Relaxed structures: P63/mmc Mg(0001) on P63/mmc Cr2AlC(0001)

13 cells of Mg(0001) on 16 of Cr2AlC(0001), with [52-70] along [11-20]; the film is strained by −0.3% and −0.3% in the plane and +0.3% along its normal. The learned potential PET-MAD placed the film on the substrate, for up to three pairs of terminations. DFT then relaxed up to 6 Å on each side of the interface, with the rest of the substrate held and the rest of the film rigid, and the same atoms of each slab alone.

The interface (Al32C32Cr64Mg65), relaxed in r2SCAN+rVV10:
193
Lattice="11.2969 0 0 -5.6485 9.7834 0 0 0 38.4" pbc="T T F"
Al -0.005 1.637 7.504
Al 2.819 1.637 7.504
Al 5.644 1.637 7.504
Al 8.468 1.637 7.504
Al -1.417 4.082 7.504
Al 1.407 4.082 7.504
Al 4.231 4.082 7.504
Al 7.056 4.082 7.504
Al -2.829 6.528 7.504
Al -0.005 6.528 7.504
Al 2.819 6.528 7.504
Al 5.644 6.528 7.504
Al -4.241 8.974 7.504
Al -1.417 8.974 7.504
Al 1.407 8.974 7.504
Al 4.231 8.974 7.504
Cr 1.412 0.818 9.68
Cr 4.236 0.818 9.68
Cr 7.06 0.818 9.68
Cr 9.885 0.818 9.68
Cr 0 3.264 9.68
Cr 2.824 3.264 9.68
Cr 5.648 3.264 9.68
Cr 8.473 3.264 9.68
Cr -1.412 5.71 9.68
Cr 1.412 5.71 9.68
Cr 4.236 5.71 9.68
Cr 7.06 5.71 9.68
Cr -2.824 8.156 9.68
Cr 0 8.156 9.68
Cr 2.824 8.156 9.68
Cr 5.648 8.156 9.68
C 0 0.004 10.737
C 2.824 0.004 10.737
C 5.648 0.004 10.737
C 8.473 0.004 10.737
C -1.412 2.45 10.737
C 1.412 2.45 10.737
C 4.236 2.45 10.737
C 7.06 2.45 10.737
C -2.824 4.895 10.737
C 0 4.895 10.737
C 2.824 4.895 10.737
C 5.648 4.895 10.737
C -4.236 7.341 10.737
C -1.412 7.341 10.737
C 1.412 7.341 10.737
C 4.236 7.341 10.737
Cr 0.001 1.633 11.819
Cr 2.825 1.633 11.819
Cr 5.649 1.633 11.819
Cr 8.474 1.633 11.819
Cr -1.411 4.079 11.819
Cr 1.413 4.079 11.819
Cr 4.237 4.079 11.819
Cr 7.062 4.079 11.819
Cr -2.823 6.525 11.819
Cr 0.001 6.525 11.819
Cr 2.825 6.525 11.819
Cr 5.649 6.525 11.819
Cr -4.235 8.971 11.819
Cr -1.411 8.971 11.819
Cr 1.413 8.971 11.819
Cr 4.237 8.971 11.819
Al 1.405 0.807 13.887
Al 4.249 0.806 13.895
Al 7.069 0.807 13.906
Al 9.872 0.809 13.896
Al 5.668 3.248 13.899
Al 0 3.269 13.884
Al 2.838 3.256 13.884
Al 8.479 3.262 13.899
Al -1.405 5.727 13.898
Al 1.42 5.724 13.892
Al 4.243 5.702 13.9
Al 7.066 5.707 13.904
Al 5.636 8.146 13.902
Al -2.826 8.157 13.902
Al 0.007 8.164 13.903
Al 2.82 8.152 13.906
Cr -0.031 1.638 15.948
Cr 2.824 1.6 15.945
Cr 1.432 4.092 15.936
Cr 5.663 1.599 15.997
Cr 8.46 1.639 16.002
Cr -1.409 4.112 15.967
Cr 4.266 4.051 15.967
Cr 7.073 4.073 15.995
Cr -2.826 6.537 15.998
Cr 2.845 6.528 15.996
Cr 5.647 6.514 16
Cr 0.026 6.555 15.992
Cr -4.27 8.958 15.981
Cr -1.411 8.956 16.002
Cr 1.417 8.969 16.028
Cr 4.206 8.973 16.003
C 1.403 2.445 16.977
C 4.252 2.4 17.037
C -1.401 2.49 17.043
C 0.032 4.937 17.021
C 2.862 4.854 17.03
C -2.868 9.775 17.047
C 8.468 0.02 17.116
C 11.253 0.003 17.053
C 7.075 2.449 17.091
C -2.809 4.917 17.066
C 5.669 4.869 17.067
C 1.445 7.332 17.11
C 4.238 7.315 17.092
C 7.041 7.334 17.077
C -1.418 7.352 17.087
C -0.01 9.763 17.113
Cr 1.343 0.85 18.031
Cr 2.825 3.186 18.008
Cr 0.049 3.324 18.008
Cr 4.177 0.778 18.094
Cr 7.037 0.826 18.136
Cr 9.884 0.89 18.101
Cr 5.643 3.224 18.086
Cr 8.509 3.298 18.09
Cr 4.252 5.641 18.096
Cr -1.372 5.729 18.082
Cr 1.487 5.663 18.081
Cr 7.071 5.701 18.113
Cr 0.012 8.121 18.13
Cr -2.867 8.174 18.099
Cr 2.856 8.163 18.134
Cr 5.62 8.158 18.099
Mg 5.163 1.612 20.444
Mg 8.085 1.988 20.448
Mg 5.753 4.606 20.43
Mg -2.549 5.011 20.423
Mg 0.326 5.966 20.448
Mg 6.862 7.429 20.429
Mg 1.452 8.94 20.445
Mg 4.609 9.448 20.45
Mg 2.269 0.732 20.478
Mg -0.297 2.565 20.481
Mg 2.623 3.941 20.493
Mg 3.496 6.75 20.458
Mg -1.477 8.28 20.455
Mg 4.497 3.208 23.047
Mg -0.715 4.618 23.047
Mg -4.984 9.196 23.044
Mg 3.71 0.162 23.097
Mg 6.696 0.9 23.089
Mg 9.725 1.613 23.095
Mg 1.492 2.415 23.068
Mg 7.522 3.892 23.052
Mg 2.315 5.468 23.094
Mg 5.385 6.228 23.053
Mg -2.829 6.906 23.055
Mg 0.182 7.68 23.088
Mg 3.21 8.447 23.086
Mg 1.915 0.664 25.653
Mg 4.956 1.416 25.653
Mg 7.998 2.169 25.653
Mg -0.258 2.921 25.653
Mg 2.784 3.674 25.653
Mg 5.825 4.427 25.653
Mg -2.43 5.179 25.653
Mg 0.611 5.932 25.653
Mg 3.653 6.684 25.653
Mg 6.694 7.437 25.653
Mg -1.561 8.19 25.653
Mg 1.48 8.942 25.653
Mg 4.522 9.695 25.653
Mg 3.655 0.161 28.254
Mg 6.696 0.914 28.254
Mg 9.737 1.666 28.254
Mg 1.482 2.419 28.254
Mg 4.524 3.172 28.254
Mg 7.565 3.924 28.254
Mg -0.691 4.677 28.254
Mg 2.351 5.429 28.254
Mg 5.393 6.182 28.254
Mg -2.863 6.934 28.254
Mg 0.178 7.687 28.254
Mg 3.22 8.44 28.254
Mg -5.035 9.192 28.254
Mg 1.915 0.663 30.874
Mg 4.957 1.416 30.874
Mg 7.998 2.168 30.874
Mg -0.257 2.921 30.874
Mg 2.784 3.674 30.874
Mg 5.826 4.426 30.874
Mg -2.43 5.179 30.874
Mg 0.612 5.931 30.874
Mg 3.653 6.684 30.874
Mg 6.695 7.436 30.874
Mg -1.561 8.189 30.874
Mg 1.481 8.941 30.874
Mg 4.522 9.694 30.874

The strained slab of P63/mmc Mg(0001) alone (Mg65), relaxed in r2SCAN+rVV10:
65
Lattice="11.2969 0 0 -5.6485 9.7834 0 0 0 24" pbc="T T F"
Mg 1.919 0.65 6.784
Mg 4.961 1.404 6.785
Mg 8 2.156 6.784
Mg -0.255 2.908 6.782
Mg 2.788 3.659 6.786
Mg 5.83 4.414 6.782
Mg -2.425 5.167 6.785
Mg 0.616 5.918 6.781
Mg 3.657 6.671 6.785
Mg 6.698 7.424 6.785
Mg -1.556 8.178 6.786
Mg 1.485 8.927 6.783
Mg 4.526 9.682 6.784
Mg 3.659 0.153 9.405
Mg 6.7 0.904 9.404
Mg 9.742 1.659 9.405
Mg 1.487 2.412 9.405
Mg 4.529 3.163 9.405
Mg 7.57 3.913 9.404
Mg -0.684 4.668 9.404
Mg 2.357 5.423 9.405
Mg 5.398 6.173 9.404
Mg -2.857 6.926 9.405
Mg 0.184 7.678 9.404
Mg 3.227 8.433 9.405
Mg -5.029 9.184 9.405
Mg 1.923 0.651 11.997
Mg 4.964 1.404 11.997
Mg 8.005 2.156 11.997
Mg -0.25 2.909 11.997
Mg 2.792 3.662 11.997
Mg 5.833 4.414 11.997
Mg -2.422 5.167 11.997
Mg 0.619 5.919 11.997
Mg 3.661 6.672 11.997
Mg 6.702 7.424 11.997
Mg -1.553 8.177 11.997
Mg 1.488 8.93 11.997
Mg 4.53 9.682 11.997
Mg 3.662 0.149 14.598
Mg 6.704 0.901 14.598
Mg 9.745 1.654 14.598
Mg 1.49 2.406 14.598
Mg 4.531 3.159 14.598
Mg 7.573 3.912 14.598
Mg -0.683 4.664 14.598
Mg 2.359 5.417 14.598
Mg 5.4 6.169 14.598
Mg -2.855 6.922 14.598
Mg 0.186 7.675 14.598
Mg 3.228 8.427 14.598
Mg -5.028 9.18 14.598
Mg 1.923 0.651 17.219
Mg 4.965 1.403 17.219
Mg 8.006 2.156 17.219
Mg -0.249 2.909 17.219
Mg 2.792 3.661 17.219
Mg 5.834 4.414 17.219
Mg -2.422 5.166 17.219
Mg 0.62 5.919 17.219
Mg 3.661 6.671 17.219
Mg 6.703 7.424 17.219
Mg -1.553 8.177 17.219
Mg 1.489 8.929 17.219
Mg 4.53 9.682 17.219

The interface (Al32C32Cr64Mg65), relaxed in r2SCAN+rVV10:
193
Lattice="11.2969 0 0 -5.6485 9.7834 0 0 0 38.4" pbc="T T F"
Cr 0.002 1.631 7.525
Cr 2.827 1.631 7.525
Cr 5.651 1.631 7.525
Cr 8.475 1.631 7.525
Cr -1.41 4.077 7.525
Cr 1.414 4.077 7.525
Cr 4.239 4.077 7.525
Cr 7.063 4.077 7.525
Cr -2.822 6.523 7.525
Cr 0.002 6.523 7.525
Cr 2.827 6.523 7.525
Cr 5.651 6.523 7.525
Cr -4.234 8.968 7.525
Cr -1.41 8.968 7.525
Cr 1.414 8.968 7.525
Cr 4.239 8.968 7.525
C 0.002 0.001 8.536
C 2.826 0.001 8.536
C 5.65 0.001 8.536
C 8.474 0.001 8.536
C -1.411 2.447 8.536
C 1.414 2.447 8.536
C 4.238 2.447 8.536
C 7.062 2.447 8.536
C -2.823 4.893 8.536
C 0.002 4.893 8.536
C 2.826 4.893 8.536
C 5.65 4.893 8.536
C -4.235 7.339 8.536
C -1.411 7.339 8.536
C 1.414 7.339 8.536
C 4.238 7.339 8.536
Cr 1.416 0.817 9.63
Cr 4.24 0.817 9.63
Cr 7.064 0.817 9.63
Cr 9.889 0.817 9.63
Cr 0.004 3.262 9.63
Cr 2.828 3.262 9.63
Cr 5.652 3.262 9.63
Cr 8.477 3.262 9.63
Cr -1.408 5.708 9.63
Cr 1.416 5.708 9.63
Cr 4.24 5.708 9.63
Cr 7.064 5.708 9.63
Cr -2.82 8.154 9.63
Cr 0.004 8.154 9.63
Cr 2.828 8.154 9.63
Cr 5.652 8.154 9.63
Al 0 1.631 11.729
Al 2.824 1.631 11.729
Al 5.649 1.631 11.729
Al 8.473 1.631 11.729
Al -1.412 4.076 11.729
Al 1.412 4.076 11.729
Al 4.236 4.076 11.729
Al 7.061 4.076 11.729
Al -2.824 6.522 11.729
Al 0 6.522 11.729
Al 2.824 6.522 11.729
Al 5.649 6.522 11.729
Al -4.236 8.968 11.729
Al -1.412 8.968 11.729
Al 1.412 8.968 11.729
Al 4.236 8.968 11.729
Cr 1.41 0.814 13.812
Cr 4.232 0.817 13.8
Cr 7.063 0.815 13.79
Cr 9.892 0.81 13.802
Cr 0.006 3.262 13.812
Cr 2.822 3.263 13.811
Cr 5.652 3.267 13.801
Cr 8.481 3.266 13.801
Cr -1.408 5.711 13.812
Cr 1.414 5.702 13.812
Cr 4.24 5.703 13.813
Cr 7.067 5.711 13.814
Cr 2.828 8.143 13.802
Cr 5.652 8.147 13.815
Cr -2.826 8.153 13.813
Cr -0.003 8.15 13.801
C 2.821 0.002 14.876
C 5.646 0.002 14.853
C -1.405 2.444 14.866
C 1.413 2.445 14.883
C 4.237 2.45 14.865
C 7.068 2.449 14.853
C -2.815 4.895 14.876
C 0.005 4.891 14.882
C 2.826 4.888 14.883
C 5.656 4.891 14.877
C -4.233 7.337 14.887
C -1.411 7.341 14.877
C 1.411 7.333 14.866
C 4.239 7.329 14.878
C 2.827 9.776 14.854
C 5.649 9.777 14.88
Cr 0.001 1.624 15.943
Cr 2.832 1.631 15.939
Cr 5.658 1.634 15.913
Cr 8.479 1.622 15.912
Cr -1.404 4.07 15.938
Cr 4.247 4.073 15.942
Cr 7.075 4.072 15.934
Cr 0.003 6.524 15.942
Cr 2.823 6.519 15.941
Cr -1.409 8.976 15.934
Cr 1.411 8.968 15.913
Cr 4.233 8.959 15.935
Cr 1.416 4.073 15.955
Cr -2.816 6.524 15.953
Cr 5.655 6.515 15.954
Cr -4.234 8.967 15.954
Al 7.058 0.816 17.9
Al 9.852 0.732 17.972
Al 1.42 0.85 17.992
Al 4.268 0.937 17.97
Al 0.02 3.211 18.028
Al 8.558 3.172 17.962
Al 2.854 3.307 18.023
Al 5.732 3.279 17.968
Al -1.385 5.682 17.988
Al 1.357 5.71 18.026
Al 4.204 5.698 17.988
Al 7.124 5.682 18.002
Al 2.705 8.118 17.969
Al 5.598 8.115 18.005
Al -2.825 8.222 18.006
Al -0.052 8.219 17.968
Mg 5.685 6.173 20.447
Mg -2.539 6.727 20.447
Mg -4.558 9.117 20.446
Mg 10.039 1.814 20.505
Mg 1.78 2.279 20.497
Mg 4.715 2.874 20.507
Mg 7.651 3.872 20.473
Mg -0.31 4.662 20.497
Mg 2.8 5.277 20.496
Mg 0.813 7.529 20.507
Mg 3.771 8.557 20.473
Mg -1.531 9.582 20.475
Mg 7.064 0.814 20.604
Mg 2.334 0.545 23.042
Mg 6.124 4.33 23.046
Mg -2.087 5.056 23.045
Mg 4.032 6.627 23.039
Mg -4.219 7.338 23.044
Mg -1.139 8.019 23.049
Mg 4.945 9.662 23.048
Mg 5.322 1.275 23.071
Mg 8.345 2.103 23.071
Mg 0.118 2.848 23.073
Mg 3.137 3.558 23.069
Mg 1.014 5.817 23.072
Mg 1.906 8.854 23.071
Mg 4.03 0.055 25.618
Mg 7.072 0.807 25.618
Mg 10.113 1.56 25.618
Mg 1.858 2.312 25.618
Mg 4.899 3.065 25.618
Mg 7.941 3.818 25.618
Mg -0.315 4.57 25.618
Mg 2.727 5.323 25.618
Mg 5.768 6.075 25.618
Mg -2.487 6.828 25.618
Mg 0.554 7.581 25.618
Mg 3.596 8.333 25.618
Mg -4.66 9.086 25.618
Mg 2.292 0.555 28.219
Mg 5.334 1.307 28.219
Mg 8.375 2.06 28.219
Mg 0.12 2.812 28.219
Mg 3.161 3.565 28.219
Mg 6.203 4.317 28.219
Mg -2.053 5.07 28.219
Mg 0.989 5.822 28.219
Mg 4.03 6.575 28.219
Mg -4.225 7.328 28.219
Mg -1.184 8.08 28.219
Mg 1.858 8.833 28.219
Mg 4.899 9.585 28.219
Mg 4.03 0.054 30.839
Mg 7.071 0.807 30.839
Mg 10.113 1.559 30.839
Mg 1.857 2.312 30.839
Mg 4.899 3.064 30.839
Mg 7.94 3.817 30.839
Mg -0.315 4.569 30.839
Mg 2.726 5.322 30.839
Mg 5.768 6.075 30.839
Mg -2.488 6.827 30.839
Mg 0.554 7.58 30.839
Mg 3.595 8.332 30.839
Mg -4.66 9.085 30.839
